Relaxed structures from a DFT study of these cases:
- solid Hf(C12H26N2O2)(OiPr)2 (C12H26N2O2 has SMILES CN(CCN(C)CC(C)(C)[O-])CC(C)(C)[O-]); molecular crystal, 2 formula units per primitive cell, hypothetical packing copied from the Ti analogue
- gaseous Hf(C12H26N2O2)(OiPr)2 (C12H26N2O2 has SMILES CN(CCN(C)CC(C)(C)[O-])CC(C)(C)[O-]); 2 formula units per primitive cell, hypothetical packing copied from the Ti analogue

They can include metastable forms, forms that only their symmetry keeps from distorting, and reference structures, such as a clean host or a free molecule. Many lattices were held, and may come from another functional.

The crystal (HfC18H40N2O4), relaxed in rev-vdW-DF2 with the lattice free:
{"group": "P-1", "cell": {"a": 9.205, "b": 9.234, "c": 15.025, "alpha": 105.1, "beta": 96.87, "gamma": 109.23}, "sites": [["C", "2i", 0.0096, 0.2957, 0.8012], ["C", "2i", 0.0264, 0.1308, 0.7765], ["C", "2i", 0.0564, 0.4112, 0.2358], ["C", "2i", 0.0636, 0.7583, 0.7831], ["C", "2i", 0.0712, 0.6884, 0.1149], ["C", "2i", 0.0734, 0.546, 0.4015], ["C", "2i", 0.0859, 0.6954, 0.2897], ["C", "2i", 0.1822, 0.1652, 0.4713], ["C", "2i", 0.2455, 0.7959, 0.9268], ["C", "2i", 0.291, 0.9346, 0.64], ["C", "2i", 0.2923, 0.3279, 0.5423], ["C", "2i", 0.3074, 0.3053, 0.044], ["C", "2i", 0.3471, 0.9101, 0.8077], ["C", "2i", 0.3708, 0.8639, 0.7037], ["C", "2i", 0.4494, 0.6001, 0.1449], ["C", "2i", 0.4509, 0.068, 0.2908], ["C", "2i", 0.4639, 0.4369, 0.1037], ["C", "2i", 0.4648, 0.3441, 0.5574], ["H", "2i", 0.0019, 0.3012, 0.9449], ["H", "2i", 0.0209, 0.4269, 0.4107], ["H", "2i", 0.0282, 0.8477, 0.8309], ["H", "2i", 0.0345, 0.6312, 0.4488], ["H", "2i", 0.0581, 0.153, 0.4662], ["H", "2i", 0.0582, 0.4395, 0.1694], ["H", "2i", 0.0664, 0.7871, 0.7168], ["H", "2i", 0.0779, 0.784, 0.3523], ["H", "2i", 0.0853, 0.5716, 0.0907], ["H", "2i", 0.0895, 0.1182, 0.7189], ["H", "2i", 0.0898, 0.97, 0.2456], ["H", "2i", 0.0949, 0.1233, 0.8394], ["H", "2i", 0.1617, 0.8865, 0.6301], ["H", "2i", 0.1619, 0.6892, 0.9377], ["H", "2i", 0.1763, 0.4176, 0.2636], ["H", "2i", 0.1891, 0.7854, 0.1328], ["H", "2i", 0.1957, 0.0646, 0.4935], ["H", "2i", 0.2036, 0.5882, 0.4211], ["H", "2i", 0.2079, 0.1532, 0.4006], ["H", "2i", 0.2128, 0.7257, 0.2892], ["H", "2i", 0.2185, 0.2859, 0.0875], ["H", "2i", 0.2275, 0.906, 0.9656], ["H", "2i", 0.2628, 0.3384, 0.9839], ["H", "2i", 0.2824, 0.4259, 0.5151], ["H", "2i", 0.318, 0.9016, 0.5696], ["H", "2i", 0.3194, 0.0208, 0.8262], ["H", "2i", 0.3232, 0.1899, 0.0159], ["H", "2i", 0.3334, 0.0677, 0.6686], ["H", "2i", 0.3656, 0.8055, 0.9549], ["H", "2i", 0.3716, 0.5915, 0.1953], ["H", "2i", 0.3923, 0.1274, 0.252], ["H", "2i", 0.4, 0.9362, 0.2539], ["H", "2i", 0.4002, 0.639, 0.0888], ["H", "2i", 0.4283, 0.0899, 0.3625], ["H", "2i", 0.4334, 0.3072, 0.8168], ["H", "2i", 0.4496, 0.547, 0.9418], ["H", "2i", 0.4581, 0.9346, 0.8564], ["H", "2i", 0.4601, 0.5372, 0.3905], ["H", "2i", 0.4791, 0.2486, 0.5848], ["H", "2i", 0.494, 0.6657, 0.5091], ["Hf", "2i", 0.2656, 0.5337, 0.7383], ["N", "2i", 0.0171, 0.5348, 0.3027], ["N", "2i", 0.2251, 0.7743, 0.8245], ["O", "2i", 0.162, 0.419, 0.8268], ["O", "2i", 0.2457, 0.3487, 0.6302], ["O", "2i", 0.3114, 0.6931, 0.6648], ["O", "2i", 0.4767, 0.6113, 0.8219]]}

A free molecule (18 C, 40 H, 1 Hf, 2 N and 4 O atoms), relaxed in rev-vdW-DF2:
65
pbc="F F F"
H -2.417 2 3.185
H -3.816 2.876 2.507
H -2.159 3.508 2.268
H -2.492 3.501 -0.295
H -4.159 2.881 -0.083
H -2.992 1.986 -1.099
H -0.407 3.288 -2.753
H 1.262 3.903 -2.964
H 0.673 3.443 -1.339
H 1.429 0.314 -4.225
H 0.054 1.422 -4.482
H 1.73 2.008 -4.7
H 2.461 3.039 1.902
H 0.723 2.694 2.153
H 1.872 2.567 3.524
H 3.682 -0.473 2.123
H 3.678 0.731 3.437
H 4.099 1.218 1.769
H -1.831 -3.86 -0.177
H -3.28 -3.136 -0.908
H -2.207 -4.174 -1.89
H -3.16 -1.4 -2.637
H -1.598 -0.645 -3.074
H -1.986 -2.3 -3.644
H -3.25 0.873 1.107
H 2.162 1.676 -2.251
H -1.43 -2.171 1.978
H -1.607 -0.611 2.8
H -0.726 -1.947 3.625
H 2.941 -1.368 -0.389
H 2.336 -1.097 -2.033
H 2.74 -2.771 -1.507
H 1.444 -0.428 3.758
H 0.151 0.695 3.25
H 0.242 -3.52 -1.985
H 0.361 -1.893 -2.712
H 1.266 -2.802 2.598
H 2.251 -1.677 1.636
H 1.517 -3.714 0.328
H -0.17 -3.197 0.553
O -1.281 1.409 0.854
O 0.31 0.863 -1.874
O 1.719 0.754 0.687
O -1.541 -1.171 -0.5
C -2.768 2.591 2.325
C -3.102 2.589 -0.185
C 0.635 3.186 -2.409
C 1.084 1.352 -4.096
C 1.744 2.401 2.441
C 3.442 0.573 2.371
C -2.231 -3.409 -1.098
C -2.089 -1.592 -2.804
C -2.632 1.794 1.031
C 1.117 1.754 -2.624
C 1.979 0.929 2.065
C -1.458 -2.148 -1.517
C -0.929 -1.462 2.65
C 2.321 -1.797 -1.186
C 0.962 0.05 2.88
C 0.059 -2.441 -1.807
C 1.245 -2.096 1.743
C 0.86 -2.832 0.47
N 0.316 -0.975 2.026
N 0.931 -1.943 -0.715
Hf -0.078 0.184 -0.082

A free molecule (18 C, 40 H, 1 Hf, 2 N and 4 O atoms), relaxed in rev-vdW-DF2:
65
pbc="F F F"
H 3.211 -2.815 1.502
H 3.2 -4.309 0.522
H 1.736 -3.817 1.426
H 0.381 -3.905 -0.755
H 1.828 -4.334 -1.716
H 0.864 -2.877 -2.128
H -1.813 0.078 3.272
H -3.185 -0.919 3.858
H -3.421 0.217 2.504
H -1.095 -3.37 1.864
H -0.472 -2.12 2.977
H -1.881 -3.12 3.451
H 2.473 -0.525 2.343
H 3.513 0.805 2.949
H 1.965 0.434 3.765
H 1.076 2.696 3.507
H 1.09 3.564 1.958
H 2.627 3.215 2.788
H -1.103 -0.621 -4.535
H -2.514 0.476 -4.495
H -0.884 1.096 -4.129
H -2.306 -2.182 -3.07
H -2.814 -1.69 -1.426
H -3.715 -1.1 -2.861
H 2.984 -2.279 -0.923
H -3.23 -2.091 1.617
H 1.581 0.935 -2.712
H 2.774 0.083 -1.716
H 3.06 1.806 -2.151
H -1.318 2.828 0.954
H -2.717 1.749 0.83
H -2.672 3.25 -0.164
H 3.12 2.432 0.429
H 3.153 0.647 0.417
H -2.873 1.782 -2.347
H -3.177 0.608 -1.036
H 1.478 3.443 -1.411
H 0.653 3.154 0.137
H -0.95 3.495 -1.792
H -0.285 2.024 -2.542
O 1.362 -1.529 0.086
O -1.679 -0.996 0.846
O 0.418 0.945 1.621
O -0.526 -0.5 -1.948
C 2.595 -3.447 0.844
C 1.246 -3.495 -1.302
C -2.709 -0.485 2.964
C -1.387 -2.612 2.607
C 2.471 0.481 2.788
C 1.625 2.816 2.561
C -1.556 0.232 -4.007
C -2.715 -1.355 -2.469
C 2.099 -2.649 -0.36
C -2.312 -1.576 1.971
C 1.715 1.448 1.863
C -1.763 -0.15 -2.533
C 2.291 1.055 -1.883
C -2.067 2.425 0.26
C 2.49 1.521 0.496
C -2.398 1.02 -1.695
C 0.844 2.724 -0.852
C -0.472 2.516 -1.582
N 1.566 1.444 -0.66
N -1.397 1.655 -0.805
Hf -0.083 -0.228 0.026
